Relaxed surfaces of Mg4Ag3Al (Im-3m)

Miller indices refer to the conventional cell with roughly a = 6.7 Å. A slab's termination, or an adsorbate's site, needn't be the most stable one. Unless it was free, the lattice is the bulk crystal's, which may come from another functional.

A (110) slab (6 Ag, 2 Al and 8 Mg atoms), relaxed in RPBE with the first 8 atoms held:
16
Lattice="5.8736 0 0 -1.9579 5.5377 0 0 0 21.5937" pbc="T T F"
Mg 0.979 1.384 9.598
Ag 3.916 1.384 9.598
Ag 0 4.153 9.598
Mg 2.937 4.153 9.598
Al 0 0 11.996
Mg 2.937 0 11.996
Mg -0.979 2.769 11.996
Ag 1.958 2.769 11.996
Al 1.958 2.769 7.084
Mg 2.937 0 7.177
Mg -0.979 2.769 7.177
Ag 0 0 7.274
Ag 3.947 1.362 14.302
Ag -0.031 4.175 14.302
Mg 0.991 1.401 14.466
Mg 2.925 4.137 14.466

A (110) slab (6 Ag, 2 Al and 8 Mg atoms), relaxed in RPBE with the first 8 atoms held:
16
Lattice="5.8736 0 0 -1.9579 5.5377 0 0 0 21.5937" pbc="T T F"
Al 1.958 2.769 5.834
Mg 2.937 0 5.927
Mg -0.979 2.769 5.927
Ag 0 0 6.024
Mg 0.979 1.384 8.348
Ag 3.916 1.384 8.348
Ag 0 4.153 8.348
Mg 2.937 4.153 8.348
Mg 2.937 0 10.717
Mg -0.979 2.769 10.717
Ag 1.958 2.769 10.82
Al 0 0 10.886
Ag 3.966 1.349 13.031
Ag -0.05 4.189 13.031
Mg 1.007 1.424 13.296
Mg 2.909 4.114 13.296

A (110) slab (6 Ag, 2 Al and 8 Mg atoms), relaxed in RPBE with the first 8 atoms held:
16
Lattice="5.8736 0 0 -1.9579 5.5377 0 0 0 21.5937" pbc="T T F"
Mg 0.991 1.401 5.878
Mg 2.925 4.137 5.878
Ag 3.947 1.362 6.042
Ag -0.031 4.175 6.042
Al 0 0 8.348
Mg 2.937 0 8.348
Mg -0.979 2.769 8.348
Ag 1.958 2.769 8.348
Mg 1.013 1.433 10.773
Ag 3.961 1.353 10.751
Mg 2.903 4.105 10.773
Ag -0.045 4.185 10.751
Ag 0 0 13.056
Mg 2.937 0 13.178
Mg -0.979 2.769 13.178
Al 1.958 2.769 13.322

A (110) slab with H added as an adsorbate (6 Ag, 2 Al, 1 H and 8 Mg atoms), relaxed in RPBE with the first 8 atoms held:
17
Lattice="5.8736 0 0 -1.9579 5.5377 0 0 0 21.5937" pbc="T T F"
Mg 0.991 1.401 5.878
Mg 2.925 4.137 5.878
Ag 3.947 1.362 6.042
Ag -0.031 4.175 6.042
Al 0 0 8.348
Mg 2.937 0 8.348
Mg -0.979 2.769 8.348
Ag 1.958 2.769 8.348
Ag 4.046 1.3 10.645
Mg 2.868 4.045 10.681
Mg 1.044 1.473 10.837
Ag -0.093 4.225 10.763
Ag 3.715 5.373 12.954
Mg -0.881 2.708 13.149
Mg 2.781 0.163 13.155
Al 2.111 3.01 13.335
H 0.724 3.662 14.171

A (110) slab with H added as an adsorbate (6 Ag, 2 Al, 1 H and 8 Mg atoms), relaxed in RPBE with the first 8 atoms held:
17
Lattice="5.8736 0 0 -1.9579 5.5377 0 0 0 21.5937" pbc="T T F"
Mg 0.991 1.401 5.878
Mg 2.925 4.137 5.878
Ag 3.947 1.362 6.042
Ag -0.031 4.175 6.042
Al 0 0 8.348
Mg 2.937 0 8.348
Mg -0.979 2.769 8.348
Ag 1.958 2.769 8.348
Ag -0.119 4.238 10.625
Ag 4.006 1.32 10.756
Mg 1.043 1.477 10.761
Mg 2.87 4.062 10.761
Ag -1.889 5.489 12.94
Mg -0.912 2.745 13.128
Mg 1.023 5.483 13.128
Al 1.971 2.759 13.313
H 3.206 1.887 14.171

A (110) slab with H added as an adsorbate (6 Ag, 2 Al, 1 H and 8 Mg atoms), relaxed in RPBE with the first 8 atoms held:
17
Lattice="5.8736 0 0 -1.9579 5.5377 0 0 0 21.5937" pbc="T T F"
Al 1.958 2.769 5.834
Mg 2.937 0 5.927
Mg -0.979 2.769 5.927
Ag 0 0 6.024
Mg 0.979 1.384 8.348
Ag 3.916 1.384 8.348
Ag 0 4.153 8.348
Mg 2.937 4.153 8.348
Al 0.166 0.013 10.745
Mg 4.81 2.709 10.727
Mg 1.142 5.475 10.661
Ag 1.847 2.594 10.902
Ag -0.096 4.275 12.865
Ag 3.669 1.414 13.142
Mg 2.86 4.228 13.176
Mg 0.745 1.452 13.317
H 5.008 0.53 14.158

A (110) slab with H added as an adsorbate (6 Ag, 2 Al, 1 H and 8 Mg atoms), relaxed in RPBE with the first 8 atoms held:
17
Lattice="5.8736 0 0 -1.9579 5.5377 0 0 0 21.5937" pbc="T T F"
Mg 0.991 1.401 5.878
Mg 2.925 4.137 5.878
Ag 3.947 1.362 6.042
Ag -0.031 4.175 6.042
Al 0 0 8.348
Mg 2.937 0 8.348
Mg -0.979 2.769 8.348
Ag 1.958 2.769 8.348
Mg 2.894 4.093 10.624
Mg 1 1.414 10.797
Ag 3.939 1.363 10.815
Ag -0.028 4.169 10.815
Ag 3.739 5.288 13.014
Mg 2.77 0.173 13.201
Mg -0.761 2.669 13.201
Al 2.208 3.123 13.307
H 1.377 1.947 14.204

A (110) slab (9 Ag, 3 Al and 12 Mg atoms), relaxed in r2SCAN with the first 8 atoms held:
24
Lattice="5.7447 0 0 -1.9149 5.4162 0 0 0 26.1263" pbc="T T F"
Ag 0 0 11.891
Mg 2.872 0 11.891
Mg -0.957 2.708 11.891
Al 1.915 2.708 11.891
Mg 0.957 1.354 14.236
Ag 3.83 1.354 14.236
Ag 0 4.062 14.236
Mg 2.872 4.062 14.236
Al 0 0 7.042
Mg 2.872 0 7.174
Mg -0.957 2.708 7.174
Ag 1.915 2.708 7.347
Mg 0.924 1.307 9.536
Ag 3.794 1.38 9.55
Ag 0.036 4.037 9.55
Mg 2.906 4.11 9.536
Mg 2.872 0 16.528
Mg -0.957 2.708 16.528
Ag 1.915 2.708 16.578
Al 0 0 16.773
Ag 3.886 1.314 18.757
Ag -0.056 4.102 18.757
Mg 1.009 1.428 19.081
Mg 2.82 3.989 19.081

A (321) slab (18 Ag, 6 Al and 24 Mg atoms), relaxed in r2SCAN with the first 16 atoms held:
48
Lattice="5.7447 0 0 -1.9149 14.3298 0 0 0 24.1507" pbc="T T F"
Mg 0.957 3.582 10.746
Ag 3.83 3.582 10.746
Ag 0 10.747 10.746
Mg 2.872 10.747 10.746
Ag 1.915 1.024 11.632
Mg 4.787 1.024 11.632
Mg 0.957 8.188 11.632
Al 3.83 8.188 11.632
Ag 1.915 5.63 12.519
Mg 4.787 5.63 12.519
Mg 0.957 12.794 12.519
Ag 3.83 12.794 12.519
Al 0 3.071 13.405
Mg 2.872 3.071 13.405
Mg -0.957 10.236 13.405
Ag 1.915 10.236 13.405
Mg 3.045 13.813 7.282
Mg 0.86 6.597 7.374
Ag 3.677 6.403 7.53
Ag 0.117 13.613 7.624
Mg 1.074 11.013 7.928
Al 2.037 4.013 7.959
Mg 4.916 4.003 8.023
Ag 3.947 11.347 8.228
Ag 0.413 1.631 8.737
Mg -0.931 8.715 8.835
Mg 3.198 1.546 8.893
Ag 2.011 8.623 8.989
Al 1.766 13.181 9.778
Ag -0.173 6.171 9.943
Mg 2.723 6.086 9.98
Mg -1.087 13.373 10.004
Mg 1.103 0.399 14.167
Ag 3.994 0.631 14.219
Ag -0.034 7.69 14.188
Mg 2.839 7.688 14.222
Mg 0.877 5.15 15.28
Ag 3.689 5.243 15.35
Mg 2.473 12.268 15.261
Al -0.483 12.141 15.787
Ag 1.719 2.519 15.856
Ag 3.795 9.688 15.977
Mg 0.939 9.681 16.063
Mg 4.645 2.704 16.175
Ag 0.004 0.06 16.569
Mg 2.856 0.154 16.806
Mg -0.715 7.222 16.922
Al 2.204 7.238 16.939

A (211) slab (12 Ag, 4 Al and 16 Mg atoms), relaxed in r2SCAN with the first 12 atoms held:
32
Lattice="5.7447 0 0 0 9.3811 0 0 0 25.2323" pbc="T T F"
Ag 0 0 11.262
Mg 2.872 0 11.262
Al 0 4.691 11.262
Mg 2.872 4.691 11.262
Mg 0.957 2.345 12.616
Ag 3.83 2.345 12.616
Mg 0.957 7.036 12.616
Ag 3.83 7.036 12.616
Al 1.915 0 13.97
Mg 4.787 0 13.97
Ag 1.915 4.691 13.97
Mg 4.787 4.691 13.97
Mg 2.755 2.405 7.345
Ag 5.583 2.284 7.554
Al 3.914 0.013 8.426
Mg 1.006 4.746 8.473
Mg 1.045 9.319 8.521
Ag 3.907 4.618 8.702
Ag 2.125 7.032 9.785
Mg 4.942 7.056 9.792
Ag 1.818 2.365 9.993
Mg 4.703 2.31 10.052
Mg 2.957 7 15.18
Ag 0.097 7.055 15.239
Ag 5.535 2.342 15.448
Mg 2.717 2.366 15.44
Ag 3.752 9.309 16.531
Mg 0.87 4.628 16.711
Mg 0.909 0.056 16.76
Al 3.745 4.704 16.806
Ag 2.076 6.975 17.678
Mg 4.904 7.095 17.887

A (111) slab (18 Ag, 6 Al and 24 Mg atoms), relaxed in r2SCAN with the first 20 atoms held:
48
Lattice="9.3811 0 0 4.6905 8.1242 0 0 0 25.8894" pbc="T T F"
Al 4.691 2.708 11.03
Ag 9.381 2.708 11.03
Ag 7.036 6.77 11.03
Ag 11.726 6.77 11.03
Mg 0 0 11.987
Mg 4.691 0 11.987
Mg 2.345 4.062 11.987
Mg 7.036 4.062 11.987
Ag 2.345 1.354 12.945
Ag 7.036 1.354 12.945
Ag 4.691 5.416 12.945
Al 9.381 5.416 12.945
Mg 4.691 2.708 13.902
Mg 9.381 2.708 13.902
Mg 7.036 6.77 13.902
Mg 11.726 6.77 13.902
Al 0 0 14.86
Ag 4.691 0 14.86
Ag 2.345 4.062 14.86
Ag 7.036 4.062 14.86
Al 9.555 5.517 7.377
Ag 2.224 1.284 7.627
Mg 9.206 2.785 8.115
Mg 7.015 6.58 8.115
Mg 4.657 2.688 8.171
Mg 11.849 6.841 8.179
Al 0.132 0.076 8.94
Ag 11.586 4.076 8.932
Ag 9.323 7.996 8.932
Ag 6.974 4.027 9.214
Mg 7.034 1.308 9.981
Mg 4.65 5.438 9.981
Mg 2.373 1.37 10.219
Mg 9.358 5.403 10.159
Mg 6.972 1.388 15.694
Mg 4.688 5.344 15.694
Mg 9.407 5.431 15.866
Mg 2.449 1.414 15.97
Ag 9.348 2.641 16.726
Ag 6.961 6.775 16.726
Ag 11.854 6.844 16.838
Al 4.809 2.776 17.377
Mg 11.588 4.133 17.691
Mg 9.373 7.97 17.691
Mg 0.088 0.051 17.839
Mg 7.308 4.22 17.796
Ag 6.995 1.42 18.298
Ag 4.727 5.348 18.298
